Relaxed structures from a DFT study of these cases:
- a 2-atom Ru cluster on α-cristobalite SiO2(101) with 4.9 NH2 per nm²
- a single Ru adatom on α-cristobalite SiO2(101) with 4.9 NH2 per nm²
- a 3-atom Ru cluster on α-cristobalite SiO2(101) with 4.9 NH2 per nm²
- a 4-atom Ru cluster on α-cristobalite SiO2(101) with 4.9 NH2 per nm²
- a 5-atom Ru cluster on α-cristobalite SiO2(101) with 4.9 NH2 per nm²
- a 6-atom Ru cluster on α-cristobalite SiO2(101) with 4.9 NH2 per nm²

They can include metastable forms and reference structures, such as a clean host or a free molecule. Learned potentials proposed many of the starting structures, and made any amorphous part.

A slab (H24N8O56Ru5Si32), relaxed in r2SCAN+rVV10 with the first 40 atoms held:
125
Lattice="12.8567 0 0 -2.0524 12.6918 0 0 0 27.6" pbc="T T F"
H 7.08 2.814 2
H 3.353 5.987 2
H -0.375 9.16 2
H 8.755 12.333 2
H 1.73 0.184 2.474
H 10.859 3.357 2.474
H 7.132 6.53 2.474
H 3.405 9.703 2.474
O 5.86 1.102 3.332
O 2.133 4.275 3.332
O 11.262 7.448 3.332
O 7.535 10.621 3.332
Si 6.589 2.542 3.355
Si 2.862 5.715 3.355
Si -0.866 8.888 3.355
Si 8.264 12.061 3.355
Si 2.254 0.294 3.843
O 9.267 0.518 3.774
Si 11.383 3.467 3.843
O 5.539 3.691 3.774
Si 7.656 6.64 3.843
O 1.812 6.864 3.774
Si 3.929 9.813 3.843
O 10.941 10.037 3.774
O 0 2.816 3.898
O 9.129 5.989 3.898
O 5.402 9.162 3.898
O 1.675 12.335 3.898
Si 5.232 0.017 4.345
O 2.383 1.84 4.29
Si 1.505 3.19 4.345
O 11.512 5.013 4.29
Si 10.634 6.363 4.345
O 7.785 8.186 4.29
Si 6.907 9.536 4.345
O 4.058 11.359 4.29
O 7.806 2.578 4.414
O 4.078 5.75 4.414
O 0.351 8.923 4.414
O 9.48 12.096 4.414
Si 9.104 1.724 4.835
Si 5.375 4.892 4.849
Si 10.777 11.24 4.84
O 10.41 2.673 4.865
O 6.68 5.845 4.863
Si 1.652 8.064 4.858
O 2.953 9.023 4.862
O -0.775 12.192 4.865
O 5.271 0.651 5.831
O 1.527 3.786 5.844
O 10.674 6.978 5.835
O 6.918 10.164 5.838
O 8.89 1.134 6.316
O 5.165 4.312 6.338
O 10.544 10.653 6.321
O 1.504 7.485 6.362
Si 4.713 0.352 7.313
Si 0.972 3.545 7.338
O 9.323 5.281 7.321
Si 10.097 6.698 7.312
O 5.681 8.408 7.345
Si 6.404 9.85 7.332
O 1.942 11.602 7.3
O 0.239 2.106 7.418
O 3.658 1.493 7.745
O -0.071 4.719 7.7
O 9.055 7.862 7.705
O 10.979 0.612 7.838
Si 9.517 1.287 7.791
Si 5.773 4.429 7.832
O -0.16 10.13 7.758
Si -1.636 10.765 7.782
O 5.349 10.982 7.815
O 7.25 3.773 7.882
Si 2.07 7.621 7.877
O 3.545 6.978 8.028
O -1.517 12.315 8.246
O 9.672 2.829 8.253
Si 8.757 4.163 8.344
O 5.903 5.965 8.322
O 2.176 9.167 8.344
Si 1.305 10.529 8.334
O 5.925 0.392 8.385
Si 12.472 0.944 8.356
O 2.201 3.608 8.39
O 11.296 6.728 8.395
Si 5.073 7.362 8.424
O 7.629 9.889 8.384
O 8.51 0.533 8.791
Si 3.467 2.693 8.817
O 4.799 3.62 8.837
Si -0.25 5.876 8.831
Si 8.943 9.057 8.804
O 10.306 9.913 8.796
Si 5.186 12.244 8.806
O 1.066 6.821 8.862
N 1.319 11.203 9.899
N 12.397 1.422 10.028
N 8.891 4.734 9.954
N 5.212 8.072 9.958
H 0.749 12.031 10.031
H 12.077 2.378 10.181
H 8.258 5.48 10.212
H 5.825 8.853 10.175
N 3.096 2.003 10.334
N -0.49 5.198 10.37
N 8.834 8.372 10.398
H 0.444 1.332 10.494
N 5.071 11.698 10.453
H 9.493 7.613 10.563
H 4.58 10.815 10.561
H 3.781 1.378 10.738
H 8.857 4.019 10.67
H 11.408 5.073 10.667
H 7.907 8.084 10.691
H 1.155 10.575 10.674
H 4.866 7.639 10.798
H 2.756 2.626 11.054
H 0.101 5.465 11.14
H 4.622 12.366 11.078
Ru 9.168 12.617 11.275
Ru 7.132 11.508 11.374
Ru 9.17 10.168 11.696
Ru 9.606 11.978 13.353
Ru 7.64 10.857 13.465

A slab (H24N8O56Ru5Si32, net moment 6 μB), relaxed in r2SCAN+rVV10 with the first 40 atoms held:
125
Lattice="12.8567 0 0 -2.0524 12.6918 0 0 0 27.6" pbc="T T F"
H 7.08 2.814 2
H 3.353 5.987 2
H -0.375 9.16 2
H 8.755 12.333 2
H 1.73 0.184 2.474
H 10.859 3.357 2.474
H 7.132 6.53 2.474
H 3.405 9.703 2.474
O 5.86 1.102 3.332
O 2.133 4.275 3.332
O 11.262 7.448 3.332
O 7.535 10.621 3.332
Si 6.589 2.542 3.355
Si 2.862 5.715 3.355
Si -0.866 8.888 3.355
Si 8.264 12.061 3.355
Si 2.254 0.294 3.843
O 9.267 0.518 3.774
Si 11.383 3.467 3.843
O 5.539 3.691 3.774
Si 7.656 6.64 3.843
O 1.812 6.864 3.774
Si 3.929 9.813 3.843
O 10.941 10.037 3.774
O 0 2.816 3.898
O 9.129 5.989 3.898
O 5.402 9.162 3.898
O 1.675 12.335 3.898
Si 5.232 0.017 4.345
O 2.383 1.84 4.29
Si 1.505 3.19 4.345
O 11.512 5.013 4.29
Si 10.634 6.363 4.345
O 7.785 8.186 4.29
Si 6.907 9.536 4.345
O 4.058 11.359 4.29
O 7.806 2.578 4.414
O 4.078 5.75 4.414
O 0.351 8.923 4.414
O 9.48 12.096 4.414
Si 9.105 1.723 4.844
Si 5.373 4.894 4.845
Si 10.779 11.236 4.846
O 10.409 2.674 4.865
O 6.681 5.843 4.867
Si 1.649 8.066 4.851
O 2.954 9.02 4.865
O -0.775 12.193 4.862
O 5.288 0.628 5.843
O 1.545 3.813 5.839
O 10.651 6.969 5.84
O 6.937 10.148 5.84
O 8.896 1.155 6.337
O 5.127 4.326 6.335
O 10.577 10.621 6.316
O 1.454 7.502 6.351
O 0.124 2.127 7.248
Si 4.668 0.344 7.301
Si 0.924 3.536 7.301
O 9.262 5.284 7.318
Si 10.056 6.696 7.312
O 5.582 8.456 7.329
Si 6.343 9.885 7.313
O 1.85 11.61 7.274
O 3.619 1.515 7.667
O -0.081 4.728 7.705
O 9.018 7.874 7.694
O 5.319 11.07 7.693
Si 9.443 1.302 7.847
Si 5.709 4.447 7.833
Si -1.703 10.802 7.821
O 7.179 3.782 7.887
Si 2.022 7.629 7.86
O -0.226 10.155 7.909
O 10.906 0.637 7.976
O 3.497 6.98 7.962
O -1.562 12.39 8.121
Si 12.437 1.014 8.293
O 9.591 2.851 8.311
O 5.858 5.985 8.328
O 2.146 9.18 8.332
Si 1.273 10.538 8.342
O 2.085 3.451 8.432
Si 8.678 4.189 8.357
O 11.248 6.704 8.397
Si 5.013 7.373 8.391
O 7.522 9.91 8.418
O 5.809 0.326 8.452
O 8.413 0.548 8.82
Si 3.446 2.649 8.819
O 4.713 3.66 8.834
Si -0.28 5.885 8.839
O 1.032 6.833 8.848
Si 8.843 9.06 8.792
O 10.136 10.002 8.768
Si 5.113 12.211 8.83
N 12.556 1.697 9.91
N 1.434 11.249 9.945
H 1.725 12.23 9.949
H 0.38 2.449 10.025
N 8.734 4.805 9.959
N 5.222 8.027 9.957
H 4.949 8.997 10.095
H 11.666 2.091 10.211
H 7.94 5.375 10.224
N 8.501 8.273 10.329
N 3.373 1.922 10.353
N -0.479 5.211 10.388
H 8.93 7.348 10.385
H 7.485 8.154 10.43
N 4.939 11.479 10.366
H 2.112 10.739 10.511
H 2.545 1.449 10.701
H 8.88 4.116 10.685
H 11.426 5.173 10.729
H 4.889 7.48 10.74
H 5.833 11.275 10.812
H 4.379 11.988 11.038
H 3.872 2.346 11.12
H 0.119 5.569 11.119
Ru -0.38 11.201 11.166
Ru 12.797 0.053 11.303
Ru -1.24 9.28 11.763
Ru 9.376 9.426 11.899
Ru 8.955 11.615 11.885

A slab (H24N8O56Ru5Si32, net moment 2 μB), relaxed in r2SCAN+rVV10 with the first 40 atoms held:
125
Lattice="12.8567 0 0 -2.0524 12.6918 0 0 0 27.6" pbc="T T F"
H 7.08 2.814 2
H 3.353 5.987 2
H -0.375 9.16 2
H 8.755 12.333 2
H 1.73 0.184 2.474
H 10.859 3.357 2.474
H 7.132 6.53 2.474
H 3.405 9.703 2.474
O 5.86 1.102 3.332
O 2.133 4.275 3.332
O 11.262 7.448 3.332
O 7.535 10.621 3.332
Si 6.589 2.542 3.355
Si 2.862 5.715 3.355
Si -0.866 8.888 3.355
Si 8.264 12.061 3.355
Si 2.254 0.294 3.843
O 9.267 0.518 3.774
Si 11.383 3.467 3.843
O 5.539 3.691 3.774
Si 7.656 6.64 3.843
O 1.812 6.864 3.774
Si 3.929 9.813 3.843
O 10.941 10.037 3.774
O 0 2.816 3.898
O 9.129 5.989 3.898
O 5.402 9.162 3.898
O 1.675 12.335 3.898
Si 5.232 0.017 4.345
O 2.383 1.84 4.29
Si 1.505 3.19 4.345
O 11.512 5.013 4.29
Si 10.634 6.363 4.345
O 7.785 8.186 4.29
Si 6.907 9.536 4.345
O 4.058 11.359 4.29
O 7.806 2.578 4.414
O 4.078 5.75 4.414
O 0.351 8.923 4.414
O 9.48 12.096 4.414
Si 9.104 1.719 4.847
Si 10.778 11.242 4.832
O 10.408 2.673 4.867
Si 5.378 4.893 4.85
O 6.68 5.849 4.864
Si 1.653 8.064 4.859
O 2.953 9.024 4.864
O -0.774 12.193 4.866
O 5.25 0.674 5.818
O 1.544 3.81 5.833
O 10.62 6.975 5.847
O 6.954 10.172 5.829
O 8.904 1.115 6.331
O 5.189 4.309 6.342
O 10.548 10.629 6.3
O 1.498 7.492 6.364
Si 4.679 0.389 7.295
Si 0.956 3.579 7.317
O 5.679 8.424 7.309
Si 6.4 9.867 7.306
O 1.914 11.635 7.289
O 0.197 2.151 7.351
O 9.314 5.307 7.409
Si 10.095 6.719 7.356
O 3.631 1.531 7.732
O -0.068 4.769 7.668
Si -1.624 10.798 7.748
O 5.34 11.021 7.714
Si 9.521 1.274 7.819
Si 5.781 4.449 7.843
O 9.071 7.884 7.823
O -0.163 10.129 7.767
O 10.991 0.612 7.874
O 7.252 3.791 7.943
Si 2.069 7.642 7.876
O 3.545 6.999 8.017
O -1.471 12.36 8.143
O 9.667 2.82 8.241
O 5.907 0.444 8.346
Si 12.502 0.975 8.317
O 5.909 5.995 8.302
O 2.183 9.194 8.325
Si 1.304 10.549 8.328
O 2.166 3.62 8.392
Si 8.768 4.157 8.412
O 11.33 6.772 8.392
Si 5.071 7.385 8.397
O 7.595 9.904 8.392
O 8.481 0.517 8.811
Si 3.448 2.728 8.812
O 4.772 3.662 8.833
Si -0.234 5.897 8.832
Si 8.946 9.145 8.837
O 10.278 10.04 8.795
Si 5.126 12.233 8.753
O 1.081 6.846 8.877
N 5.183 8.131 9.922
N 1.331 11.228 9.891
N 12.624 1.398 9.994
N 8.966 4.63 10.036
H 0.761 12.052 10.04
H 12.196 2.288 10.249
H 5.949 8.75 10.163
H 0.741 1.435 10.305
N 3.093 2.034 10.336
N -0.46 5.19 10.354
H 8.401 5.386 10.397
N 4.909 11.657 10.362
N 8.84 8.726 10.524
H 4.914 10.654 10.504
H 11.451 4.973 10.64
H 3.807 1.439 10.738
H 9.003 3.879 10.719
H 1.222 10.604 10.678
H 4.801 7.707 10.753
H 8.066 8.133 10.807
H 9.698 8.325 10.894
H 4.113 12.035 10.865
H 2.779 2.674 11.055
H 0.113 5.455 11.139
Ru 6.825 12.524 11.19
Ru 11.337 0.08 11.307
Ru 8.393 10.682 11.624
Ru 10.185 0.848 13.086
Ru 7.238 11.499 13.41

A slab (H24N8O56Ru5Si32, net moment 2 μB), relaxed in r2SCAN+rVV10 with the first 40 atoms held:
125
Lattice="12.8567 0 0 -2.0524 12.6918 0 0 0 27.6" pbc="T T F"
H 7.08 2.814 2
H 3.353 5.987 2
H -0.375 9.16 2
H 8.755 12.333 2
H 1.73 0.184 2.474
H 10.859 3.357 2.474
H 7.132 6.53 2.474
H 3.405 9.703 2.474
O 5.86 1.102 3.332
O 2.133 4.275 3.332
O 11.262 7.448 3.332
O 7.535 10.621 3.332
Si 6.589 2.542 3.355
Si 2.862 5.715 3.355
Si -0.866 8.888 3.355
Si 8.264 12.061 3.355
Si 2.254 0.294 3.843
O 9.267 0.518 3.774
Si 11.383 3.467 3.843
O 5.539 3.691 3.774
Si 7.656 6.64 3.843
O 1.812 6.864 3.774
Si 3.929 9.813 3.843
O 10.941 10.037 3.774
O 0 2.816 3.898
O 9.129 5.989 3.898
O 5.402 9.162 3.898
O 1.675 12.335 3.898
Si 5.232 0.017 4.345
O 2.383 1.84 4.29
Si 1.505 3.19 4.345
O 11.512 5.013 4.29
Si 10.634 6.363 4.345
O 7.785 8.186 4.29
Si 6.907 9.536 4.345
O 4.058 11.359 4.29
O 7.806 2.578 4.414
O 4.078 5.75 4.414
O 0.351 8.923 4.414
O 9.48 12.096 4.414
Si 9.106 1.72 4.848
Si 1.648 8.066 4.837
Si 10.779 11.237 4.846
O 10.406 2.678 4.865
Si 5.378 4.892 4.854
O 6.681 5.848 4.865
O 2.953 9.019 4.866
O -0.775 12.194 4.864
O 5.294 0.653 5.825
O 1.469 3.81 5.849
O 10.668 7.004 5.82
O 6.94 10.172 5.831
O 8.928 1.129 6.339
O 1.435 7.457 6.312
O 10.591 10.63 6.328
O 5.196 4.323 6.356
Si 4.697 0.388 7.297
Si 10.13 6.733 7.308
O 5.668 8.433 7.31
Si 6.374 9.883 7.311
O 1.897 11.645 7.277
O 0.175 2.16 7.429
Si 0.969 3.564 7.371
O 9.392 5.299 7.357
O 3.657 1.559 7.661
O 9.081 7.898 7.7
O 5.317 11.025 7.735
Si 9.524 1.26 7.837
O 3.579 6.945 7.787
Si 2.12 7.62 7.764
Si -1.635 10.802 7.808
O 10.995 0.606 7.947
O 7.294 3.815 7.909
Si 5.808 4.441 7.852
O -0.039 4.725 7.888
O -0.167 10.134 7.866
O 2.276 9.184 8.154
O -1.484 12.354 8.206
O 9.655 2.807 8.298
O 5.923 5.983 8.344
O 11.367 6.826 8.334
Si 5.052 7.348 8.344
Si 1.349 10.501 8.283
O 5.893 0.412 8.39
Si 12.511 0.984 8.414
O 2.234 3.594 8.374
Si 8.807 4.183 8.378
O 7.576 9.944 8.392
O 8.506 0.479 8.823
Si 3.51 2.697 8.817
O 1.17 6.873 8.825
Si 8.878 9.078 8.782
O 10.179 10.064 8.812
Si 5.136 12.228 8.808
O 4.846 3.619 8.86
Si -0.195 6.023 8.853
N 5.095 8.021 9.91
N 1.509 11.009 9.937
N -0.139 1.425 10.044
N 8.996 4.79 9.963
H 4.582 8.885 10.044
H 1.165 11.95 10.135
H 8.594 5.696 10.166
H 2.486 10.979 10.241
N 3.279 1.98 10.335
N 4.798 11.543 10.342
H 12.165 2.176 10.432
N 8.684 8.523 10.382
N -0.483 5.724 10.541
H 2.327 1.772 10.612
H -0.068 0.663 10.714
H 8.811 4.166 10.736
H 11.46 5.31 10.721
H 4.904 7.405 10.689
H 9.293 7.817 10.81
H 7.784 8.586 10.838
H 5.539 10.988 10.752
H 0.231 5.191 11.027
H 4.463 12.185 11.049
H 3.833 2.267 11.126
Ru 10.571 9.656 11.223
Ru 0.161 9.844 11.289
Ru -0.751 7.763 11.611
Ru -0.934 10.616 13.11
Ru 11.008 8.585 13.424

A slab (H24N8O56Ru5Si32, net moment 2 μB), relaxed in PBEsol with the first 40 atoms held:
125
Lattice="12.8567 0 0 -2.0524 12.6918 0 0 0 27.6" pbc="T T F"
H 7.08 2.814 2
H 3.353 5.987 2
H -0.375 9.16 2
H 8.755 12.333 2
H 1.73 0.184 2.474
H 10.859 3.357 2.474
H 7.132 6.53 2.474
H 3.405 9.703 2.474
O 5.86 1.102 3.332
O 2.133 4.275 3.332
O 11.262 7.448 3.332
O 7.535 10.621 3.332
Si 6.589 2.542 3.355
Si 2.862 5.715 3.355
Si -0.866 8.888 3.355
Si 8.264 12.061 3.355
Si 2.254 0.294 3.843
O 9.267 0.518 3.774
Si 11.383 3.467 3.843
O 5.539 3.691 3.774
Si 7.656 6.64 3.843
O 1.812 6.864 3.774
Si 3.929 9.813 3.843
O 10.941 10.037 3.774
O 0 2.816 3.898
O 9.129 5.989 3.898
O 5.402 9.162 3.898
O 1.675 12.335 3.898
Si 5.232 0.017 4.345
O 2.383 1.84 4.29
Si 1.505 3.19 4.345
O 11.512 5.013 4.29
Si 10.634 6.363 4.345
O 7.785 8.186 4.29
Si 6.907 9.536 4.345
O 4.058 11.359 4.29
O 7.806 2.578 4.414
O 4.078 5.75 4.414
O 0.351 8.923 4.414
O 9.48 12.096 4.414
Si 9.107 1.721 4.858
O 10.414 2.675 4.884
Si 5.376 4.892 4.864
O 6.687 5.845 4.882
Si 1.653 8.062 4.867
O 2.958 9.025 4.883
Si 10.781 11.236 4.858
O -0.763 12.186 4.878
O 1.606 3.867 5.814
O 10.629 6.982 5.85
O 6.947 10.172 5.832
O 5.283 0.582 5.872
O 10.562 10.637 6.342
O 8.889 1.165 6.373
O 5.158 4.335 6.374
O 1.477 7.491 6.38
O 0.319 2.077 7.189
Si 1.023 3.529 7.285
O 5.611 8.465 7.339
Si 6.385 9.889 7.316
Si 4.789 0.371 7.398
O 9.298 5.288 7.367
Si 10.085 6.71 7.353
O 2.017 11.62 7.565
O 3.728 1.538 7.75
O -0.053 4.674 7.686
O 5.357 11.071 7.722
Si 9.553 1.322 7.843
O 9.054 7.864 7.829
O -0.159 10.145 7.824
Si -1.641 10.817 7.823
O 11.059 0.759 7.869
O 7.218 3.787 7.949
Si 5.753 4.473 7.88
Si 2.055 7.582 7.897
O 3.547 6.961 8.007
O -1.458 12.401 8.134
Si 12.583 1.07 8.348
O 9.606 2.846 8.381
O 2.2 3.544 8.406
Si 8.718 4.205 8.427
O 5.934 6.017 8.362
O 11.323 6.71 8.399
Si 5.063 7.391 8.428
O 2.157 9.118 8.426
O 7.596 9.937 8.386
O 6.031 0.465 8.456
Si 1.287 10.487 8.455
Si -0.248 5.816 8.834
O 10.28 9.955 8.823
O 8.682 0.405 8.897
Si 3.511 2.691 8.882
O 4.773 3.717 8.93
O 1.087 6.746 8.897
Si 8.905 9.118 8.877
Si 5.232 12.207 8.878
N -0.096 1.982 9.851
H 12.264 2.892 9.922
N 8.854 4.812 10.03
N 5.302 8.062 9.992
H 0.891 2.2 10.057
H 5.036 9.049 10.122
N 1.176 11.018 10.13
H 8.206 5.568 10.262
H 1.747 11.848 10.343
N 3.326 1.988 10.415
N -0.567 5.103 10.354
N 5.006 11.501 10.42
H 7.511 8.14 10.462
N 8.499 8.474 10.47
H 2.671 1.217 10.646
Ru 8.224 12.302 10.55
H 11.316 5.16 10.663
H 8.807 4.102 10.763
H 4.958 7.522 10.787
H 9.121 7.74 10.829
H 1.428 10.285 10.808
H 5.897 11.32 10.937
Ru -0.793 11.579 10.946
H 0.079 5.239 11.129
H 4.392 12.015 11.055
Ru 12.233 0.368 11.161
H 3.674 2.446 11.253
Ru 8.611 10.302 11.595
Ru 10.513 10.995 12.425

A slab (H24N8O56Ru5Si32, net moment 6 μB), relaxed in rev-vdW-DF2 with the first 40 atoms held:
125
Lattice="12.8567 0 0 -2.0524 12.6918 0 0 0 27.6" pbc="T T F"
H 7.08 2.814 2
H 3.353 5.987 2
H -0.375 9.16 2
H 8.755 12.333 2
H 1.73 0.184 2.474
H 10.859 3.357 2.474
H 7.132 6.53 2.474
H 3.405 9.703 2.474
O 5.86 1.102 3.332
O 2.133 4.275 3.332
O 11.262 7.448 3.332
O 7.535 10.621 3.332
Si 6.589 2.542 3.355
Si 2.862 5.715 3.355
Si -0.866 8.888 3.355
Si 8.264 12.061 3.355
Si 2.254 0.294 3.843
O 9.267 0.518 3.774
Si 11.383 3.467 3.843
O 5.539 3.691 3.774
Si 7.656 6.64 3.843
O 1.812 6.864 3.774
Si 3.929 9.813 3.843
O 10.941 10.037 3.774
O 0 2.816 3.898
O 9.129 5.989 3.898
O 5.402 9.162 3.898
O 1.675 12.335 3.898
Si 5.232 0.017 4.345
O 2.383 1.84 4.29
Si 1.505 3.19 4.345
O 11.512 5.013 4.29
Si 10.634 6.363 4.345
O 7.785 8.186 4.29
Si 6.907 9.536 4.345
O 4.058 11.359 4.29
O 7.806 2.578 4.414
O 4.078 5.75 4.414
O 0.351 8.923 4.414
O 9.48 12.096 4.414
Si 9.106 1.719 4.862
O 10.417 2.675 4.892
Si 5.375 4.891 4.864
O 6.689 5.844 4.894
Si 1.651 8.062 4.871
O 2.962 9.021 4.892
Si 10.781 11.232 4.864
O -0.767 12.194 4.889
O 5.287 0.63 5.856
O 1.548 3.817 5.852
O 10.65 6.976 5.851
O 6.938 10.154 5.851
O 10.568 10.61 6.342
O 8.881 1.138 6.359
O 5.119 4.314 6.361
O 1.445 7.488 6.377
Si 4.66 0.345 7.323
O 0.123 2.114 7.269
Si 0.917 3.538 7.321
O 9.265 5.27 7.343
Si 10.049 6.7 7.332
O 5.582 8.443 7.349
Si 6.336 9.887 7.332
O 1.844 11.598 7.303
O 3.595 1.518 7.683
O -0.108 4.729 7.718
O 8.99 7.873 7.714
O 5.29 11.069 7.71
Si 9.45 1.279 7.874
O 7.19 3.739 7.91
Si 5.719 4.429 7.865
Si 2.03 7.609 7.894
O -0.222 10.108 7.944
Si -1.698 10.782 7.854
O 10.913 0.586 7.99
O 3.506 6.936 7.989
O -1.527 12.376 8.17
Si 12.443 0.997 8.328
O 9.628 2.833 8.347
Si 8.691 4.167 8.395
O 5.895 5.973 8.37
O 11.24 6.729 8.434
Si 5.023 7.357 8.429
O 2.177 9.165 8.376
Si 1.279 10.521 8.388
O 5.797 0.342 8.493
O 2.073 3.469 8.476
O 7.51 9.93 8.459
Si 8.828 9.055 8.836
O 10.136 9.995 8.822
O 8.42 0.534 8.871
Si 3.435 2.645 8.86
O 4.717 3.653 8.885
Si -0.293 5.879 8.878
O 1.037 6.819 8.902
Si 5.101 12.204 8.872
N 12.533 1.684 9.958
N 8.74 4.777 10.01
N 5.227 8.015 10.005
N 1.429 11.231 10.005
H 1.715 12.224 10.009
H 0.351 2.453 10.079
H 4.94 8.991 10.148
H 11.626 2.074 10.245
H 7.933 5.343 10.279
N 3.365 1.901 10.396
N -0.504 5.185 10.427
H 8.899 7.326 10.432
N 8.471 8.261 10.379
N 4.928 11.463 10.415
H 7.442 8.145 10.469
H 2.125 10.721 10.565
H 2.52 1.439 10.747
H 8.886 4.072 10.734
H 11.387 5.147 10.756
H 4.892 7.456 10.791
H 5.832 11.289 10.876
H 4.341 11.967 11.082
H 3.866 2.334 11.169
H 0.088 5.55 11.172
Ru -0.383 11.176 11.246
Ru 12.772 0.033 11.356
Ru -1.266 9.259 11.85
Ru 8.911 11.611 11.938
Ru 9.343 9.408 11.973

A slab (H24N8O56Ru5Si32, net moment 2 μB), relaxed in PBEsol with the first 40 atoms held:
125
Lattice="12.8567 0 0 -2.0524 12.6918 0 0 0 27.6" pbc="T T F"
H 7.08 2.814 2
H 3.353 5.987 2
H -0.375 9.16 2
H 8.755 12.333 2
H 1.73 0.184 2.474
H 10.859 3.357 2.474
H 7.132 6.53 2.474
H 3.405 9.703 2.474
O 5.86 1.102 3.332
O 2.133 4.275 3.332
O 11.262 7.448 3.332
O 7.535 10.621 3.332
Si 6.589 2.542 3.355
Si 2.862 5.715 3.355
Si -0.866 8.888 3.355
Si 8.264 12.061 3.355
Si 2.254 0.294 3.843
O 9.267 0.518 3.774
Si 11.383 3.467 3.843
O 5.539 3.691 3.774
Si 7.656 6.64 3.843
O 1.812 6.864 3.774
Si 3.929 9.813 3.843
O 10.941 10.037 3.774
O 0 2.816 3.898
O 9.129 5.989 3.898
O 5.402 9.162 3.898
O 1.675 12.335 3.898
Si 5.232 0.017 4.345
O 2.383 1.84 4.29
Si 1.505 3.19 4.345
O 11.512 5.013 4.29
Si 10.634 6.363 4.345
O 7.785 8.186 4.29
Si 6.907 9.536 4.345
O 4.058 11.359 4.29
O 7.806 2.578 4.414
O 4.078 5.75 4.414
O 0.351 8.923 4.414
O 9.48 12.096 4.414
Si 1.652 8.066 4.848
Si 9.11 1.719 4.863
O 10.413 2.681 4.882
Si 5.381 4.891 4.871
O 6.687 5.85 4.881
O 2.96 9.021 4.883
Si 10.781 11.235 4.858
O -0.77 12.195 4.881
O 5.299 0.645 5.836
O 10.662 7.008 5.826
O 6.937 10.175 5.839
O 1.451 3.801 5.863
O 1.438 7.465 6.335
O 10.589 10.621 6.347
O 8.945 1.14 6.37
O 5.206 4.337 6.389
Si 4.69 0.406 7.315
Si 10.126 6.754 7.325
O 5.668 8.443 7.345
Si 6.372 9.899 7.328
O 1.865 11.672 7.325
Si 0.967 3.59 7.404
O 9.392 5.314 7.401
O 0.163 2.189 7.517
O 3.659 1.604 7.645
O 9.068 7.924 7.708
O 5.307 11.045 7.747
O 3.582 6.95 7.827
Si 2.126 7.645 7.792
Si -1.63 10.807 7.832
Si 9.527 1.279 7.884
Si 5.807 4.459 7.901
O -0.038 4.763 7.923
O -0.166 10.117 7.905
O 10.997 0.615 8.033
O 7.297 3.83 7.981
O 2.3 9.213 8.184
O -1.463 12.366 8.21
O 11.37 6.881 8.347
Si 1.345 10.515 8.34
O 5.883 0.439 8.421
O 9.662 2.826 8.36
O 2.245 3.643 8.397
Si 8.814 4.21 8.447
O 5.926 6.001 8.411
Si 5.051 7.37 8.401
O 7.575 9.983 8.417
Si 12.524 0.986 8.489
Si 3.505 2.71 8.838
Si 8.867 9.091 8.815
Si 5.125 12.241 8.836
O 8.5 0.495 8.871
O 4.847 3.633 8.92
Si -0.198 6.07 8.886
O 1.178 6.914 8.876
O 10.18 10.082 8.86
N 9.039 4.825 10.03
N 5.095 8.055 9.967
N 1.52 11.014 10.005
N -0.066 1.343 10.139
H 4.584 8.935 10.087
H 8.661 5.755 10.229
H 1.207 11.981 10.193
N 3.226 1.937 10.331
H 2.515 10.961 10.292
N 8.671 8.54 10.416
N 4.77 11.545 10.37
H 2.239 1.747 10.546
H 12.226 2.056 10.597
N -0.519 5.806 10.585
H 11.398 5.407 10.739
H 0.026 0.521 10.754
H 8.83 4.204 10.812
H 4.885 7.438 10.751
H 5.526 11.001 10.791
H 9.356 7.919 10.919
H 7.773 8.623 10.89
H 0.176 5.247 11.092
H 4.433 12.203 11.076
H 3.729 2.243 11.16
Ru 10.559 9.668 11.184
Ru 0.158 9.915 11.332
Ru -0.769 7.818 11.594
Ru -1 10.639 13.086
Ru 10.956 8.603 13.373
